Relaxed structures: Fm-3m TmN(100) on Pnma GaO2H(100)

6 cells of TmN(100) on 5 of GaO2H(100), with [01-3] along [02-1]; the film is strained by −1.1% and −1.8% in the plane and +0.7% along its normal. The learned potential PET-MAD placed the film on the substrate, for up to three pairs of terminations. DFT then relaxed up to 6 Å on each side of the interface, with the rest of the substrate held and the rest of the film rigid, and the same atoms of each slab alone.

The interface (40 Ga, 40 H, 60 N, 80 O and 60 Tm atoms), relaxed in r2SCAN+rVV10:
280
Lattice="-5.936 4.4792 0 -2.968 -8.9584 0 0 0 56" pbc="T T F"
O -8.161 -3.882 6.508
O -5.193 -3.882 6.508
O -2.225 -3.882 6.508
O -5.193 0.598 6.508
O -2.225 0.598 6.508
H -8.161 -2.917 6.676
H -5.193 -2.918 6.676
H -2.225 -2.918 6.676
H -5.193 1.562 6.676
H -2.225 1.562 6.676
Ga -6.679 -4.708 7.502
Ga -3.711 -4.708 7.502
Ga -6.679 -0.228 7.502
Ga -3.711 -0.228 7.502
Ga -0.743 -0.229 7.502
O -5.195 -5.916 7.882
O -2.227 -5.916 7.882
O -5.195 -1.436 7.882
O -2.227 -1.436 7.882
O -5.195 3.043 7.882
O -3.712 -8.104 9.058
O -6.68 -3.625 9.058
O -3.712 -3.625 9.058
O -6.68 0.855 9.058
O -3.712 0.855 9.058
Ga -5.196 -6.961 9.502
Ga -8.164 -2.482 9.502
Ga -5.196 -2.482 9.502
Ga -2.228 -2.482 9.502
Ga -5.196 1.997 9.502
H -6.679 -4.894 10.034
H -3.711 -4.894 10.034
H -6.679 -0.415 10.034
H -3.711 -0.415 10.034
H -0.743 -0.415 10.034
O -6.677 -5.842 10.36
O -3.71 -5.842 10.36
O -6.677 -1.363 10.36
O -3.71 -1.363 10.36
O -0.742 -1.363 10.36
O -8.162 -3.127 11.463
O -5.194 -3.127 11.463
O -2.226 -3.127 11.463
O -5.194 1.352 11.463
O -2.226 1.352 11.463
H -8.162 -4.073 11.81
H -5.194 -4.073 11.81
H -2.226 -4.073 11.81
H -5.194 0.406 11.81
H -2.226 0.406 11.81
Ga -3.71 -6.479 12.312
Ga -6.678 -2 12.312
Ga -3.71 -2 12.312
Ga -0.742 -2 12.312
Ga -3.71 2.479 12.312
O -5.194 -5.344 12.804
O -2.226 -5.344 12.804
O -5.194 -0.865 12.804
O -2.226 -0.865 12.804
O -5.194 3.614 12.804
O -3.71 -7.584 13.907
O -6.678 -3.104 13.907
O -3.71 -3.104 13.907
O -6.678 1.375 13.907
O -3.71 1.375 13.907
Ga -8.162 -4.239 14.398
Ga -5.194 -4.239 14.398
Ga -2.226 -4.239 14.398
Ga -5.194 0.24 14.398
Ga -2.226 0.24 14.398
H -3.71 -6.312 14.901
H -6.678 -1.833 14.901
H -3.71 -1.833 14.901
H -0.742 -1.833 14.901
H -3.71 2.646 14.901
O -6.678 -5.367 15.248
O -3.71 -5.367 15.248
O -6.678 -0.887 15.248
O -3.71 -0.887 15.248
O -0.742 -0.887 15.248
O -8.162 -3.592 16.344
O -5.194 -3.592 16.344
O -2.226 -3.592 16.344
O -5.194 0.887 16.344
O -2.226 0.887 16.344
H -5.194 -7.125 16.691
H -8.162 -2.646 16.691
H -5.194 -2.646 16.691
H -2.226 -2.646 16.691
H -5.194 1.833 16.691
Ga -6.678 -4.719 17.194
Ga -3.71 -4.719 17.194
Ga -6.678 -0.24 17.194
Ga -3.71 -0.24 17.194
Ga -0.742 -0.24 17.194
O -5.194 -5.854 17.685
O -2.226 -5.854 17.685
O -5.194 -1.375 17.685
O -2.226 -1.375 17.685
O -5.194 3.105 17.685
O -3.71 -8.094 18.788
O -6.678 -3.614 18.788
O -3.71 -3.614 18.788
O -6.678 0.865 18.788
O -3.71 0.865 18.788
Ga -5.194 -6.959 19.279
Ga -8.162 -2.479 19.279
Ga -5.194 -2.479 19.279
Ga -2.226 -2.479 19.279
Ga -5.194 2 19.279
H -6.678 -4.886 19.782
H -3.71 -4.886 19.782
H -6.678 -0.406 19.782
H -3.71 -0.406 19.782
H -0.742 -0.406 19.782
O -6.678 -5.831 20.129
O -3.71 -5.831 20.129
O -6.678 -1.352 20.129
O -3.71 -1.352 20.129
O -0.742 -1.352 20.129
O -8.142 -3.141 21.206
O -5.192 -3.115 21.21
O -2.217 -3.099 21.227
O -2.246 1.348 21.216
O -5.198 1.362 21.248
H -5.2 -4.072 21.509
H -2.221 -4.056 21.523
H -8.16 -4.074 21.558
H -5.203 0.414 21.571
H -2.205 0.41 21.56
Ga -3.711 -6.474 22.051
Ga -6.676 -2.023 22.059
Ga -3.69 -1.97 22.078
Ga -3.716 2.451 22.113
Ga -0.732 -2.002 22.152
O -5.206 -5.339 22.498
O -2.213 -5.34 22.485
O -5.196 -0.884 22.563
O -2.201 -0.863 22.611
O -5.187 3.592 22.627
O -3.684 -7.492 23.599
O -6.698 -3.09 23.697
O -3.697 -3.055 23.653
O -6.663 1.352 23.72
O -3.693 1.363 23.732
Ga -2.209 -4.275 24.029
Ga -5.186 -4.24 24.027
Ga -5.204 0.171 24.146
Ga -8.19 -4.265 24.201
Ga -2.141 0.266 24.167
H -6.742 -1.734 24.582
H -6.54 -6.159 24.747
H -3.708 -1.675 24.799
H -3.644 -5.988 25.041
O -6.738 -0.832 25.009
O -6.542 -5.219 25.06
O -3.713 -5.015 25.078
O -3.712 -0.735 25.116
O -0.718 -0.237 25.338
H -1.497 -1.396 26.612
Tm -5.3 -5.144 27.436
Tm -3.747 -8.114 27.49
Tm -6.765 -2.154 27.538
Tm -3.856 -0.657 27.505
Tm -2.34 -3.749 27.605
N -4.545 -2.924 27.563
N -1.605 -1.488 27.634
N -5.997 0.145 27.642
N -3.047 1.561 27.556
Tm -5.227 2.319 27.585
N -3.039 -5.956 27.655
N -7.495 -4.351 27.657
N -3.805 -8.162 29.91
Tm -3.067 -5.921 29.92
N -5.275 -5.159 29.899
Tm -7.49 -4.402 29.909
N -2.316 -3.67 29.872
Tm -4.548 -2.923 29.898
N -6.746 -2.154 29.902
Tm -1.575 -1.411 29.923
N -3.785 -0.681 29.9
Tm -6.007 0.066 29.924
Tm -3.029 1.565 29.895
N -5.271 2.321 29.877
Tm -3.791 -8.143 32.308
N -3.049 -5.903 32.308
Tm -5.275 -5.156 32.308
N -7.501 -4.41 32.308
Tm -2.307 -3.663 32.308
N -4.533 -2.917 32.308
Tm -6.759 -2.17 32.308
N -1.565 -1.424 32.308
Tm -3.791 -0.677 32.308
N -6.017 0.069 32.308
N -3.049 1.562 32.308
Tm -5.275 2.309 32.308
N -3.791 -8.143 34.713
Tm -3.049 -5.903 34.713
N -5.275 -5.156 34.713
Tm -7.501 -4.41 34.713
N -2.307 -3.663 34.713
Tm -4.533 -2.917 34.713
N -6.759 -2.17 34.713
Tm -1.565 -1.424 34.713
N -3.791 -0.677 34.713
Tm -6.017 0.069 34.713
Tm -3.049 1.562 34.713
N -5.275 2.309 34.713
Tm -3.791 -8.143 37.118
N -3.049 -5.903 37.118
Tm -5.275 -5.156 37.118
N -7.501 -4.41 37.118
Tm -2.307 -3.663 37.118
N -4.533 -2.917 37.118
Tm -6.759 -2.17 37.118
N -1.565 -1.424 37.118
Tm -3.791 -0.677 37.118
N -6.017 0.069 37.118
N -3.049 1.562 37.118
Tm -5.275 2.309 37.118
N -3.791 -8.143 39.523
Tm -3.049 -5.903 39.523
N -5.275 -5.156 39.523
Tm -7.501 -4.41 39.523
N -2.307 -3.663 39.523
Tm -4.533 -2.917 39.523
N -6.759 -2.17 39.523
Tm -1.565 -1.424 39.523
N -3.791 -0.677 39.523
Tm -6.017 0.069 39.523
Tm -3.049 1.562 39.523
N -5.275 2.309 39.523
Tm -3.791 -8.143 41.929
N -3.049 -5.903 41.929
Tm -5.275 -5.156 41.929
N -7.501 -4.41 41.929
Tm -2.307 -3.663 41.929
N -4.533 -2.917 41.929
Tm -6.759 -2.17 41.929
N -1.565 -1.424 41.929
Tm -3.791 -0.677 41.929
N -6.017 0.069 41.929
N -3.049 1.562 41.929
Tm -5.275 2.309 41.929
N -3.791 -8.143 44.334
Tm -3.049 -5.903 44.334
N -5.275 -5.156 44.334
Tm -7.501 -4.41 44.334
N -2.307 -3.663 44.334
Tm -4.533 -2.917 44.334
N -6.759 -2.17 44.334
Tm -1.565 -1.424 44.334
N -3.791 -0.677 44.334
Tm -6.017 0.069 44.334
Tm -3.049 1.562 44.334
N -5.275 2.309 44.334
Tm -3.791 -8.145 46.838
Tm -5.274 -5.159 46.838
Tm -2.307 -3.666 46.838
Tm -6.758 -2.172 46.838
Tm -3.791 -0.679 46.838
Tm -5.274 2.307 46.838
N -3.049 -5.903 46.855
N -7.501 -4.41 46.855
N -4.533 -2.917 46.855
N -1.565 -1.424 46.855
N -6.017 0.07 46.855
N -3.049 1.563 46.855
N -3.792 -8.146 49.22
N -5.276 -5.16 49.22
N -2.308 -3.667 49.22
N -6.76 -2.174 49.22
N -3.792 -0.68 49.22
N -5.276 2.306 49.22
Tm -3.049 -5.907 49.283
Tm -7.501 -4.414 49.283
Tm -4.533 -2.921 49.283
Tm -1.565 -1.428 49.283
Tm -6.017 0.066 49.283
Tm -3.049 1.559 49.283

The strained slab of Fm-3m TmN(100) alone (60 N and 60 Tm atoms), relaxed in r2SCAN+rVV10:
120
Lattice="-5.936 4.4792 0 -2.968 -8.9584 0 0 0 35.84" pbc="T T F"
Tm -3.709 -8.109 7.154
N -2.967 -5.869 7.193
Tm -5.193 -5.123 7.154
N -7.419 -4.376 7.193
Tm -2.225 -3.63 7.154
N -4.451 -2.883 7.193
Tm -6.677 -2.136 7.154
N -1.483 -1.39 7.193
Tm -3.709 -0.644 7.154
N -5.935 0.103 7.193
N -2.967 1.596 7.193
Tm -5.193 2.343 7.154
N -3.709 -8.108 9.485
Tm -2.967 -5.869 9.501
N -5.193 -5.122 9.485
Tm -7.419 -4.376 9.501
N -2.225 -3.629 9.485
Tm -4.451 -2.883 9.501
N -6.677 -2.136 9.485
Tm -1.483 -1.39 9.501
N -3.709 -0.643 9.485
Tm -5.935 0.103 9.501
Tm -2.967 1.596 9.501
N -5.193 2.343 9.485
Tm -3.709 -8.108 11.906
N -2.967 -5.869 11.906
Tm -5.193 -5.122 11.906
N -7.419 -4.376 11.906
Tm -2.225 -3.629 11.906
N -4.451 -2.883 11.906
Tm -6.677 -2.136 11.906
N -1.483 -1.389 11.906
Tm -3.709 -0.643 11.906
N -5.935 0.104 11.906
N -2.967 1.597 11.906
Tm -5.193 2.343 11.906
N -3.709 -8.108 14.311
Tm -2.967 -5.869 14.311
N -5.193 -5.122 14.311
Tm -7.419 -4.376 14.311
N -2.225 -3.629 14.311
Tm -4.451 -2.883 14.311
N -6.677 -2.136 14.311
Tm -1.483 -1.389 14.311
N -3.709 -0.643 14.311
Tm -5.935 0.104 14.311
Tm -2.967 1.597 14.311
N -5.193 2.343 14.311
Tm -3.709 -8.108 16.716
N -2.967 -5.869 16.716
Tm -5.193 -5.122 16.716
N -7.419 -4.376 16.716
Tm -2.225 -3.629 16.716
N -4.451 -2.883 16.716
Tm -6.677 -2.136 16.716
N -1.483 -1.389 16.716
Tm -3.709 -0.643 16.716
N -5.935 0.104 16.716
N -2.967 1.597 16.716
Tm -5.193 2.343 16.716
N -3.709 -8.108 19.121
Tm -2.967 -5.869 19.121
N -5.193 -5.122 19.121
Tm -7.419 -4.376 19.121
N -2.225 -3.629 19.121
Tm -4.451 -2.883 19.121
N -6.677 -2.136 19.121
Tm -1.483 -1.389 19.121
N -3.709 -0.643 19.121
Tm -5.935 0.104 19.121
Tm -2.967 1.597 19.121
N -5.193 2.343 19.121
Tm -3.709 -8.108 21.526
N -2.967 -5.869 21.526
Tm -5.193 -5.122 21.526
N -7.419 -4.376 21.526
Tm -2.225 -3.629 21.526
N -4.451 -2.883 21.526
Tm -6.677 -2.136 21.526
N -1.483 -1.389 21.526
Tm -3.709 -0.643 21.526
N -5.935 0.104 21.526
N -2.967 1.597 21.526
Tm -5.193 2.343 21.526
N -3.709 -8.108 23.932
Tm -2.967 -5.869 23.932
N -5.193 -5.122 23.932
Tm -7.419 -4.376 23.932
N -2.225 -3.629 23.932
Tm -4.451 -2.883 23.932
N -6.677 -2.136 23.932
Tm -1.483 -1.389 23.932
N -3.709 -0.643 23.932
Tm -5.935 0.104 23.932
Tm -2.967 1.597 23.932
N -5.193 2.343 23.932
Tm -3.709 -8.111 26.436
Tm -5.193 -5.124 26.436
Tm -2.225 -3.631 26.436
Tm -6.677 -2.138 26.436
Tm -3.709 -0.645 26.436
Tm -5.193 2.341 26.436
N -2.967 -5.869 26.452
N -7.419 -4.376 26.452
N -4.451 -2.882 26.452
N -1.483 -1.389 26.452
N -5.935 0.104 26.452
N -2.967 1.597 26.452
N -3.71 -8.112 28.818
N -5.194 -5.126 28.818
N -2.226 -3.632 28.818
N -6.678 -2.139 28.818
N -3.71 -0.646 28.818
N -5.194 2.34 28.818
Tm -2.967 -5.873 28.881
Tm -7.419 -4.38 28.881
Tm -4.451 -2.886 28.881
Tm -1.483 -1.393 28.881
Tm -5.935 0.1 28.881
Tm -2.967 1.593 28.881
